Relaxed surfaces of HoThNi2 (Amm2)

Miller indices refer to the conventional cell with roughly a = 4.2 Å, b = 3.6 Å, c = 10.6 Å. A slab's termination, or an adsorbate's site, needn't be the most stable one. Unless it was free, the lattice is the bulk crystal's, which may come from another functional.

A (001) slab (2 Ho, 4 Ni and 2 Th atoms), relaxed in RPBE with the first 4 atoms held:
8
Lattice="3.7161 0 0 0 4.3745 0 0 0 23.7233" pbc="T T F"
Th 0 2.187 6.646
Ni 1.858 0 7.201
Ni 1.858 2.187 8.788
Ho 0 0 9.419
Th 1.858 2.187 11.832
Ni 0 0 12.412
Ni 0 2.187 13.943
Ho 1.858 0 14.661

A (001) slab with CO added as an adsorbate (1 C, 4 Ho, 8 Ni, 1 O and 4 Th atoms), relaxed in RPBE with the first 8 atoms held:
18
Lattice="3.7161 4.3745 0 -3.7161 4.3745 0 0 0 23.7233" pbc="T T F"
Th 0 2.187 6.646
Th 0 6.562 6.646
Ni -1.858 4.375 7.201
Ni 1.858 4.375 7.201
Ni -1.858 2.187 8.788
Ni 1.858 2.187 8.788
Ho 0 0 9.419
Ho 0 4.375 9.419
Th -1.859 6.549 11.837
Th 1.859 6.549 11.837
Ni 0 0.015 12.465
Ni 0 4.35 12.455
Ni 0 6.519 13.865
Ni 0 2.316 14.024
Ho -1.927 4.319 14.777
Ho 1.927 4.319 14.777
C 0 1.66 15.65
O 0 0.56 16.341
